Relaxed surfaces of TiU (Pmma)

Miller indices refer to the conventional cell with roughly a = 4.7 Å, b = 2.8 Å, c = 16.1 Å. A slab's termination, or an adsorbate's site, needn't be the most stable one. Unless it was free, the lattice is the bulk crystal's, which may come from another functional.

A (100) slab (18 Ti and 18 U atoms), relaxed in PBEsol:
36
Lattice="2.7641 0 0 0 16.0906 0 0 0 27.1403" pbc="T T F"
Ti 0 1.938 7.732
Ti 0 10.075 7.674
U 1.382 4.665 7.79
U 1.382 7.322 7.805
U 1.382 12.774 7.807
Ti 1.382 15.312 7.796
Ti 1.382 0.753 9.997
U 1.382 8.748 10.048
Ti 0 14.231 10.048
U 1.382 3.31 10.061
Ti 0 6.002 10.067
U 1.382 11.435 10.05
Ti 0 1.849 12.399
U 1.382 4.636 12.399
U 1.382 7.351 12.4
Ti 0 10.083 12.401
U 1.382 12.762 12.393
Ti 1.382 15.371 12.4
Ti 1.382 0.719 14.74
U 1.382 3.328 14.748
Ti 0 6.007 14.739
U 1.382 8.74 14.74
U 1.382 11.454 14.742
Ti 0 14.242 14.741
Ti 0 1.86 17.092
U 1.382 4.655 17.09
U 1.382 7.343 17.092
Ti 0 10.088 17.073
U 1.382 12.78 17.079
Ti 1.382 15.337 17.144
Ti 1.382 0.778 19.344
U 1.382 3.316 19.333
U 1.382 8.769 19.335
U 1.382 11.426 19.35
Ti 0 14.153 19.408
Ti 0 6.016 19.466

A (112) slab (30 Ti and 30 U atoms), relaxed in PBEsol:
60
Lattice="5.4423 0 0 -2.6346 16.7805 0 0 0 25.3432" pbc="T T F"
Ti 4.52 2.346 7.732
U 2.425 6.35 7.846
U 0.452 10.564 7.902
U -1.542 14.637 7.863
Ti 1.785 3.365 8.08
Ti -0.341 7.592 8.067
Ti 3.104 11.829 8.114
Ti 1.168 16.125 8.168
Ti 1.135 0.507 8.451
U 4.47 4.704 8.554
U 2.485 8.932 8.58
U 0.501 13.177 8.609
U 1.085 5.659 9.901
U 2.56 14.134 9.919
Ti 3.145 1.558 9.951
U -0.92 9.908 9.955
Ti 0.417 2.632 10.261
Ti 3.834 6.962 10.376
Ti 1.826 11.22 10.433
Ti -0.209 15.523 10.412
U 3.131 4.08 10.734
U 1.105 8.253 10.739
Ti 2.51 16.59 10.712
U -0.9 12.5 10.775
Ti 1.727 0.869 12.278
U -0.305 4.947 12.303
U 3.103 9.214 12.337
U 1.036 13.408 12.437
Ti 4.449 1.939 12.608
Ti 2.42 6.271 12.653
Ti 0.388 10.51 12.69
Ti -1.642 14.841 12.735
U 1.772 3.373 12.906
U -0.295 7.567 13.006
U 3.113 11.833 13.041
Ti 1.08 15.911 13.065
Ti 0.298 0.19 14.631
U 3.708 4.28 14.568
U 1.703 8.528 14.604
U -0.324 12.7 14.609
Ti 3.017 1.257 14.931
Ti 0.981 5.56 14.91
Ti -1.026 9.818 14.967
Ti 2.39 14.149 15.082
U 0.248 2.647 15.424
U 3.727 6.872 15.388
U 1.723 11.121 15.442
Ti -0.337 15.222 15.392
U 2.306 3.603 16.734
U 0.323 7.848 16.764
U -1.663 12.076 16.789
Ti 1.673 16.273 16.893
Ti 1.64 0.655 17.175
Ti -0.296 4.952 17.229
Ti 3.148 9.189 17.276
Ti 1.023 13.416 17.263
U 2.356 6.217 17.441
U 4.35 2.144 17.48
U 0.383 10.43 17.497
Ti -1.712 14.434 17.611

A (014) slab (30 Ti and 30 U atoms), relaxed in PBEsol with the first 18 atoms held:
60
Lattice="4.6881 0 0 0 19.5231 0 0 0 25.3618" pbc="T T F"
U 1.172 9.549 10.795
U 3.516 14.434 10.797
Ti 1.172 19.344 10.817
U 1.172 1.959 12.287
U 3.516 6.843 12.289
U 1.172 11.785 12.331
Ti 3.516 16.572 12.266
Ti 3.516 19.491 12.595
Ti 1.172 4.949 12.665
Ti 3.516 9.878 12.697
Ti 1.172 14.86 12.767
U 3.516 3.042 13.031
U 1.172 7.984 13.073
U 3.516 12.868 13.075
Ti 1.172 17.779 13.096
Ti 3.516 15.006 14.544
U 1.172 0.393 14.565
U 3.516 5.278 14.567
Ti 3.516 0.131 7.676
U 1.172 5.009 7.88
U 3.516 9.934 7.916
U 1.172 14.908 7.968
Ti 3.516 3.084 8.096
Ti 1.172 7.971 8.091
Ti 3.516 12.889 8.13
Ti 1.172 17.911 8.266
Ti 1.172 1.404 8.515
U 3.516 6.185 8.552
U 1.172 11.088 8.619
U 3.516 15.927 8.65
U 1.172 3.507 9.95
U 3.516 8.414 9.966
U 1.172 13.324 10.031
Ti 3.516 18.179 9.956
Ti 3.516 1.531 10.232
Ti 1.172 6.537 10.395
Ti 3.516 11.46 10.44
Ti 1.172 16.465 10.507
U 3.516 4.63 10.706
U 1.172 10.197 14.656
Ti 1.172 3.366 14.922
Ti 3.516 17.885 14.855
Ti 3.516 8.29 14.967
Ti 1.172 13.296 15.13
U 3.516 1.503 15.33
U 1.172 6.413 15.396
U 3.516 11.32 15.412
Ti 1.172 16.171 15.406
U 3.516 3.739 16.743
U 1.172 18.423 16.712
U 1.172 8.642 16.809
Ti 3.516 13.423 16.846
Ti 3.516 16.439 17.096
Ti 1.172 1.938 17.232
Ti 3.516 6.856 17.271
Ti 1.172 11.743 17.266
U 1.172 4.893 17.446
U 3.516 19.442 17.393
U 3.516 9.818 17.482
Ti 1.172 14.696 17.686

A (106) slab (30 Ti and 30 U atoms), relaxed in PBEsol:
60
Lattice="2.7641 0 0 0 32.4057 0 0 0 24.9944" pbc="T T F"
Ti 0 5.922 7.735
Ti 0 30.253 7.813
U 1.382 0.574 7.909
U 1.382 3.221 7.877
Ti 1.382 8.559 7.95
Ti 1.382 11.38 7.917
U 1.382 16.827 7.937
Ti 0 22.165 7.851
Ti 0 14.026 8.041
U 1.382 19.418 7.988
U 1.382 24.89 7.99
U 1.382 27.533 7.966
Ti 0 10.108 9.953
U 1.382 4.641 10.098
U 1.382 7.32 10.118
Ti 1.382 15.491 10.108
Ti 0 1.93 10.163
Ti 1.382 12.724 10.181
U 1.382 20.853 10.187
U 1.382 23.512 10.246
U 1.382 28.932 10.22
U 1.382 31.611 10.178
Ti 0 18.083 10.321
Ti 0 26.223 10.256
Ti 0 6.032 12.441
U 1.382 8.747 12.404
U 1.382 11.443 12.429
Ti 0 14.199 12.351
U 1.382 0.599 12.514
U 1.382 3.322 12.481
Ti 1.382 16.788 12.542
Ti 1.382 19.538 12.453
Ti 0 22.127 12.644
U 1.382 24.883 12.565
U 1.382 27.579 12.59
Ti 0 30.294 12.554
Ti 0 10.103 14.738
U 1.382 12.814 14.749
Ti 0 18.243 14.674
Ti 0 1.99 14.831
U 1.382 4.715 14.816
U 1.382 7.394 14.775
U 1.382 15.473 14.807
Ti 1.382 23.601 14.813
Ti 1.382 20.835 14.886
U 1.382 29.006 14.877
U 1.382 31.685 14.896
Ti 0 26.218 15.042
U 1.382 8.793 17.028
U 1.382 11.436 17.005
U 1.382 16.908 17.006
Ti 0 22.3 16.953
Ti 1.382 27.767 17.044
U 1.382 0.7 17.118
U 1.382 3.346 17.085
Ti 0 14.161 17.143
U 1.382 19.499 17.058
Ti 1.382 24.946 17.077
Ti 0 6.073 17.181
Ti 0 30.404 17.259

A (111) slab (30 Ti and 30 U atoms), relaxed in PBEsol:
60
Lattice="5.4423 0 0 1.4039 16.2658 0 0 0 26.9931" pbc="T T F"
U 6.509 13.177 7.983
Ti 3.784 14.582 7.991
Ti 6.573 15.737 8.1
U 3.084 9.112 8.476
Ti 5.735 10.388 8.519
U 3.12 11.785 8.82
U 5.035 4.958 8.951
Ti 2.293 6.205 9.034
Ti 1.783 0.796 9.392
U 5.121 7.59 9.367
Ti 4.439 1.951 9.604
U 1.706 3.423 9.866
U 5.148 12.849 10.1
Ti 2.448 14.384 10.29
Ti 5.15 15.426 10.422
U 1.721 8.728 10.598
Ti 4.471 10.065 10.901
U 3.742 4.526 11.097
U 1.754 11.394 11.096
Ti 1.034 5.869 11.407
U 3.749 7.206 11.6
Ti 0.307 0.474 11.739
Ti 3.028 1.594 11.91
U 0.372 3.047 12.039
U 3.809 12.577 12.38
Ti 6.485 14.008 12.687
Ti 3.739 15.116 12.832
U 5.739 8.377 13.06
Ti 3.038 9.731 13.244
U 5.795 11.078 13.385
U 2.282 4.142 13.608
Ti 5.039 5.489 13.749
U 2.338 6.843 13.933
Ti 4.338 0.104 14.161
Ti 1.592 1.212 14.306
U 4.268 2.643 14.613
U 2.262 12.173 14.954
Ti 5.049 13.626 15.083
Ti 2.328 14.747 15.254
U 4.328 8.015 15.393
Ti 1.601 9.351 15.586
U 0.88 3.826 15.898
U 4.335 10.695 15.896
Ti 3.605 5.155 16.092
U 0.913 6.492 16.396
Ti 4.33 16.06 16.571
Ti 0.187 0.836 16.703
U 2.929 2.371 16.894
U 6.371 11.797 17.127
Ti 3.638 13.269 17.389
U 2.956 7.631 17.626
Ti 6.294 14.424 17.601
Ti 5.784 9.015 17.959
U 3.042 10.262 18.042
U 4.956 3.435 18.174
Ti 2.342 4.832 18.474
U 4.993 6.108 18.517
Ti 2.908 15.749 18.893
Ti 4.293 0.639 19.002
U 1.568 2.043 19.01

A (110) slab (30 Ti and 30 U atoms), relaxed in PBEsol with the first 18 atoms held:
60
Lattice="5.4423 0 0 0 16.0906 0 0 0 27.3252" pbc="T T F"
Ti 4.346 0.732 12.472
Ti 1.625 1.86 12.472
U 4.346 3.326 12.472
U 4.346 8.737 12.472
Ti 1.625 10.085 12.472
U 4.346 11.45 12.472
U 0.923 4.641 13.663
Ti 3.644 6.005 13.663
U 0.923 7.353 13.663
U 0.923 12.764 13.663
Ti 3.644 14.231 13.663
Ti 0.923 15.358 13.663
Ti 2.942 0.732 14.853
Ti 0.221 1.86 14.853
U 2.942 3.326 14.853
U 2.942 8.737 14.853
Ti 0.221 10.085 14.853
U 2.942 11.45 14.853
Ti 4.302 10.063 7.733
U 1.684 8.745 7.906
U 1.661 11.371 7.876
Ti 0.889 5.948 8.908
Ti 0.988 14.166 8.936
Ti 3.711 15.188 8.851
U 3.711 7.384 8.992
U 3.71 12.722 8.976
U 3.646 4.685 9.053
Ti 0.288 0.765 10.065
Ti 2.994 1.864 10.091
U 0.3 8.709 10.069
Ti 3.049 10.081 10.131
U 0.311 11.449 10.051
U 0.248 3.346 10.189
U 2.305 4.623 11.228
U 2.361 12.768 11.234
Ti 5.062 14.265 11.223
Ti 2.328 15.384 11.221
Ti 5.057 6.009 11.292
U 2.344 7.348 11.257
Ti 2.219 6.014 16.022
U 4.938 4.665 16.056
U 4.981 7.381 16.089
U 4.971 12.746 16.092
Ti 2.245 14.258 16.069
Ti 4.957 15.335 16.094
Ti 4.232 1.838 17.242
U 1.518 3.372 17.25
U 1.593 8.728 17.15
U 1.571 11.461 17.157
Ti 1.491 0.754 17.261
Ti 4.35 10.09 17.265
U 3.602 12.741 18.213
U 3.556 4.618 18.322
U 3.619 7.305 18.251
Ti 0.95 6.056 18.419
Ti 0.874 14.193 18.378
Ti 3.487 15.435 18.455
U 0.162 3.373 19.384
Ti 2.887 1.974 19.534
Ti 0.077 0.786 19.585

A (013) slab (30 Ti and 30 U atoms), relaxed in PBEsol with the first 21 atoms held:
60
Lattice="4.6881 0 0 0 18.1016 0 0 0 27.7095" pbc="T T F"
U 1.172 2.324 12.026
Ti 1.172 5.338 12.025
U 1.172 8.4 12.048
Ti 3.516 0.387 12.583
U 3.516 3.492 12.628
Ti 3.516 15.551 12.624
U 1.172 10.811 13.29
Ti 1.172 13.916 13.336
Ti 1.172 16.853 13.295
U 3.516 5.903 13.871
Ti 3.516 8.965 13.894
U 3.516 11.979 13.893
U 1.172 1.057 14.483
Ti 1.172 4.072 14.482
U 1.172 7.133 14.505
Ti 3.516 17.222 15.04
U 3.516 2.226 15.085
Ti 3.516 14.285 15.081
U 1.172 9.544 15.747
Ti 1.172 12.65 15.793
Ti 1.172 15.587 15.752
Ti 3.516 17.562 7.685
Ti 1.172 1.112 8.407
U 1.172 13.395 8.546
Ti 1.172 16.396 8.528
Ti 3.516 11.386 8.975
U 3.516 8.409 9.147
U 3.516 14.542 9.097
Ti 1.172 6.483 9.566
U 1.172 3.507 9.733
U 1.172 9.642 9.687
Ti 3.516 1.642 10.015
Ti 3.516 16.87 10.212
U 3.516 4.757 10.261
U 1.172 12.064 10.765
Ti 1.172 0.045 10.86
Ti 1.172 15.214 10.911
U 3.516 7.152 11.375
Ti 3.516 10.257 11.441
U 3.516 13.254 11.378
Ti 3.516 7.68 16.341
U 3.516 4.618 16.374
U 3.516 10.733 16.376
Ti 1.172 2.789 16.941
U 1.172 5.876 17.022
U 1.172 17.911 16.954
Ti 3.516 15.867 17.474
U 3.516 0.994 17.583
Ti 3.516 12.918 17.644
U 1.172 8.285 18.111
Ti 1.172 11.365 18.233
Ti 1.172 14.301 18.237
U 3.516 9.516 18.631
U 3.516 3.384 18.709
Ti 3.516 6.562 18.817
U 1.172 16.668 19.239
U 1.172 4.624 19.251
Ti 1.172 1.664 19.406
U 3.516 17.748 19.799
Ti 3.516 14.835 19.878

A (001) slab (6 Ti and 6 U atoms), relaxed in PBEsol with the first 4 atoms held:
12
Lattice="2.7641 0 0 0 4.6881 0 0 0 30.0442" pbc="T T F"
U 1.382 3.516 13.121
Ti 0 1.172 14.469
U 1.382 3.516 15.833
U 1.382 1.172 17.148
U 1.382 3.516 7.794
U 1.382 1.172 9.021
Ti 0 3.516 10.429
U 1.382 1.172 11.742
Ti 0 3.516 18.597
Ti 1.382 1.172 19.761
Ti 1.382 3.516 21.176
Ti 0 1.172 22.164

A (010) slab (24 Ti and 24 U atoms), relaxed in PBEsol with the first 20 atoms held:
48
Lattice="4.6881 0 0 0 16.0906 0 0 0 26.4764" pbc="T T F"
Ti 3.516 0.732 11.856
U 3.516 3.326 11.856
U 1.172 4.641 11.856
U 1.172 7.353 11.856
U 3.516 8.737 11.856
U 3.516 11.45 11.856
U 1.172 12.764 11.856
Ti 1.172 15.358 11.856
Ti 1.172 1.86 13.238
Ti 3.516 6.005 13.238
Ti 1.172 10.085 13.238
Ti 3.516 14.231 13.238
Ti 3.516 0.732 14.62
U 3.516 3.326 14.62
U 1.172 4.641 14.62
U 1.172 7.353 14.62
U 3.516 8.737 14.62
U 3.516 11.45 14.62
U 1.172 12.764 14.62
Ti 1.172 15.358 14.62
Ti 3.516 13.983 7.825
Ti 3.516 5.976 7.89
Ti 1.172 15.302 9.022
Ti 3.516 0.797 9.094
U 1.172 4.694 9.18
U 1.172 7.293 9.19
U 3.516 11.585 9.243
U 1.172 12.832 9.238
U 3.516 3.402 9.273
U 3.516 8.641 9.256
Ti 1.172 1.849 10.397
Ti 1.172 10.068 10.391
Ti 3.516 14.34 10.439
Ti 3.516 6.01 10.537
Ti 1.172 10.08 15.939
Ti 1.172 1.75 16.038
Ti 3.516 6.022 16.085
Ti 3.516 14.242 16.079
U 3.516 3.258 17.239
U 1.172 4.506 17.234
U 1.172 7.45 17.22
U 1.172 12.688 17.204
U 3.516 8.797 17.286
U 3.516 11.397 17.296
Ti 1.172 15.294 17.382
Ti 3.516 0.788 17.455
Ti 1.172 10.114 18.586
Ti 1.172 2.107 18.651

A (201) slab (30 Ti and 30 U atoms), relaxed in PBEsol:
60
Lattice="2.7641 0 0 0 32.5209 0 0 0 26.8067" pbc="T T F"
Ti 1.382 14.568 7.888
Ti 0 29.716 8.032
U 1.382 12.152 8.217
Ti 0 9.491 8.443
U 1.382 27.101 8.375
U 1.382 24.469 8.764
U 1.382 6.778 8.952
Ti 0 21.724 8.986
U 1.382 4.134 9.294
U 1.382 19.07 9.498
Ti 0 1.399 9.584
Ti 1.382 16.489 9.766
Ti 1.382 31.306 10.097
Ti 0 13.95 10.234
U 1.382 28.755 10.458
U 1.382 11.161 10.627
Ti 0 26.092 10.823
U 1.382 8.503 10.978
U 1.382 23.361 11.175
Ti 0 5.78 11.361
U 1.382 20.7 11.538
U 1.382 3.109 11.727
Ti 0 17.925 11.92
Ti 1.382 0.576 12.031
Ti 1.382 15.392 12.39
Ti 0 30.548 12.565
U 1.382 12.8 12.764
U 1.382 27.77 12.957
Ti 0 10.153 13.128
U 1.382 25.071 13.314
U 1.382 7.449 13.493
Ti 0 22.368 13.679
U 1.382 4.751 13.85
U 1.382 19.72 14.043
Ti 0 1.973 14.242
Ti 1.382 17.129 14.416
Ti 1.382 31.945 14.775
Ti 0 14.595 14.887
U 1.382 29.412 15.08
U 1.382 11.821 15.269
Ti 0 26.741 15.445
U 1.382 9.16 15.631
U 1.382 24.018 15.829
Ti 0 6.429 15.983
U 1.382 21.36 16.18
U 1.382 3.765 16.349
Ti 0 18.571 16.572
Ti 1.382 1.215 16.709
Ti 1.382 16.032 17.04
Ti 0 31.122 17.223
U 1.382 13.451 17.309
U 1.382 28.386 17.513
Ti 0 10.797 17.821
U 1.382 25.743 17.855
U 1.382 8.052 18.042
U 1.382 5.42 18.432
Ti 0 23.03 18.364
U 1.382 20.369 18.589
Ti 0 2.805 18.775
Ti 1.382 17.953 18.919

A (012) slab (24 Ti and 24 U atoms), relaxed in PBEsol with the first 18 atoms held:
48
Lattice="4.6881 0 0 0 17.0138 0 0 0 25.8179" pbc="T T F"
U 3.516 3.94 11.129
U 3.516 12.521 11.155
Ti 3.516 0.861 11.533
Ti 3.516 9.538 11.591
U 3.516 6.505 12.011
Ti 3.516 14.974 11.998
U 1.172 7.814 12.46
Ti 1.172 16.359 12.473
Ti 1.172 4.781 12.88
Ti 1.172 13.459 12.938
U 1.172 1.799 13.316
U 1.172 10.379 13.342
U 3.516 3.042 13.743
U 3.516 11.623 13.769
Ti 3.516 16.976 14.147
Ti 3.516 8.64 14.205
U 3.516 5.607 14.625
Ti 3.516 14.076 14.612
Ti 1.172 15.131 7.807
U 1.172 3.556 8.275
U 1.172 12.275 8.309
U 3.516 4.72 8.655
U 3.516 13.43 8.713
Ti 3.516 1.802 8.909
Ti 3.516 10.339 8.994
Ti 3.516 15.901 9.342
U 3.516 7.395 9.557
Ti 1.172 0.383 9.712
U 1.172 8.746 9.947
Ti 1.172 5.719 10.198
Ti 1.172 14.473 10.342
U 1.172 2.68 10.683
U 1.172 11.267 10.692
Ti 1.172 15.445 15.064
U 1.172 6.916 15.163
Ti 1.172 3.887 15.422
Ti 1.172 12.591 15.648
U 1.172 0.934 15.823
U 1.172 9.465 15.874
U 3.516 10.772 16.207
U 3.516 2.166 16.278
Ti 3.516 16.099 16.679
Ti 3.516 7.83 16.801
U 3.516 4.652 17.115
Ti 3.516 13.34 17.173
U 1.172 5.922 17.51
Ti 1.172 15.092 17.662
Ti 1.172 2.969 17.942

A (011) slab (24 Ti and 24 U atoms), relaxed in PBEsol with the first 18 atoms held:
48
Lattice="4.6881 0 0 0 16.3263 0 0 0 26.0954" pbc="T T F"
U 1.172 3.044 11.121
U 3.516 4.34 11.344
Ti 1.172 14.025 11.605
U 3.516 7.013 11.803
U 1.172 8.377 12.037
Ti 3.516 1.365 12.235
U 1.172 11.05 12.497
U 3.516 12.346 12.719
Ti 1.172 5.451 12.937
Ti 3.516 14.903 13.158
Ti 1.172 0.02 13.406
Ti 3.516 9.472 13.628
U 1.172 2.576 13.845
U 3.516 3.872 14.068
Ti 1.172 13.557 14.33
U 3.516 6.545 14.527
U 1.172 7.909 14.762
Ti 3.516 0.897 14.959
Ti 3.516 15.154 7.795
Ti 1.172 0.726 7.945
Ti 3.516 10.452 8.334
U 1.172 3.26 8.596
U 3.516 4.618 8.791
Ti 1.172 14.492 8.974
U 3.516 7.572 9.243
Ti 3.516 1.688 9.338
U 1.172 8.92 9.436
U 1.172 11.511 9.846
Ti 1.172 5.93 10.072
U 3.516 12.799 10.106
Ti 3.516 15.383 10.438
Ti 1.172 0.532 10.683
Ti 3.516 9.941 10.966
U 1.172 10.568 15.236
U 3.516 11.906 15.464
Ti 1.172 4.993 15.595
Ti 3.516 14.369 16.021
Ti 1.172 15.897 16.157
U 1.172 2.157 16.44
Ti 3.516 8.96 16.434
U 3.516 3.388 16.717
U 3.516 5.993 17.122
Ti 1.172 13.063 17.055
U 1.172 7.359 17.327
Ti 3.516 0.558 17.594
U 1.172 10.218 17.798
U 3.516 11.433 17.977
Ti 1.172 4.534 18.221
